Relaxed point defects in V2Si (I4/mcm)

Each is one defect in a periodic cell, named by the atoms that it adds and removes. Nearby atoms may have rearranged, and its site needn't be the most stable one. Unless it was free, the lattice is the bulk crystal's, which may come from another functional.

One V vacancy (Si16V31, net moment 8.1 μB), relaxed in r2SCAN:
47
Lattice="5.7181 -5.7181 4.8129 5.7181 5.7181 4.8129 -5.7181 5.7181 4.8129" pbc="T T T"
Si 0.021 0.016 1.2
V 1.978 -0.881 2.406
V 0.869 1.962 2.473
Si 2.875 -2.838 3.613
Si 2.884 2.862 3.611
V 4.938 -3.639 4.813
V 3.668 -0.817 4.813
V 1.947 0.896 4.813
V 4.865 1.901 4.813
V -0.878 1.981 4.813
V 0.916 3.775 4.813
V -1.963 4.806 4.813
V 3.769 4.841 4.813
Si 2.875 -2.838 6.013
Si 5.745 -0.129 5.998
Si 2.884 2.862 6.014
Si 0.003 5.743 6.014
V 1.978 -0.881 7.219
V 7.721 -0.856 7.234
V 3.773 0.914 7.219
V 0.869 1.962 7.153
V 6.578 1.97 7.196
V -0.897 3.728 7.153
V 4.829 3.719 7.243
V 2.003 4.862 7.205
V -1.945 6.632 7.219
V 3.748 6.607 7.171
V 0.86 7.688 7.243
V 4.821 -1.99 7.286
Si 0.021 0.016 8.426
Si 5.721 0.025 8.424
Si 2.73 2.886 8.441
Si 0.027 5.589 8.441
Si 5.698 5.699 8.423
Si 2.84 8.557 8.423
V 2.042 0.809 9.626
V 7.7 0.91 9.626
V 4.76 2.006 9.626
V 6.587 3.712 9.626
V 3.723 4.841 9.626
V 1.982 6.582 9.626
V 0.853 9.446 9.626
Si 2.73 2.886 10.811
Si 5.698 5.699 10.828
Si 2.84 8.557 10.828
V 4.829 3.719 12.009
V 3.748 6.607 12.081

One Si vacancy (Si15V32, net moment 11.2 μB), relaxed in r2SCAN:
47
Lattice="5.7181 -5.7181 4.8129 5.7181 5.7181 4.8129 -5.7181 5.7181 4.8129" pbc="T T T"
V 1.936 -0.868 2.354
V 0.868 1.936 2.354
Si 2.872 -2.846 3.61
Si 0 0 3.552
Si 2.846 2.872 3.61
V 3.732 -0.866 4.818
V 1.97 0.886 4.807
V -0.886 1.97 4.807
V 4.851 1.999 4.807
V 0.866 3.732 4.818
V -1.999 4.851 4.807
V 4.85 -3.782 4.865
V 3.782 4.85 4.865
Si 2.858 -2.858 6.016
Si 0 0 6.016
Si 5.718 0 6.016
Si -2.858 2.858 6.016
Si 2.858 2.858 6.016
Si 0 5.718 6.016
V 4.851 -1.999 7.225
V 1.97 -0.886 7.225
V 7.704 -0.866 7.214
V 3.732 0.866 7.214
V 0.886 1.97 7.225
V 6.586 1.999 7.225
V -0.866 3.732 7.214
V 4.85 3.782 7.167
V 1.999 4.851 7.225
V -1.999 6.586 7.225
V 3.782 6.586 7.167
V 0.866 7.704 7.214
Si 5.718 0 8.423
Si 2.872 2.846 8.423
Si 0 5.718 8.423
Si 2.846 8.564 8.423
Si 0 0 8.481
V 7.718 0.868 9.62
V 4.852 1.986 9.631
V 0.868 3.719 9.62
V 6.604 3.749 9.62
V 3.749 4.832 9.62
V 1.986 6.584 9.631
V 1.936 0.868 9.678
V 0.868 9.5 9.678
Si 2.86 2.86 10.829
V 4.832 3.749 12.038
V 3.749 6.604 12.038
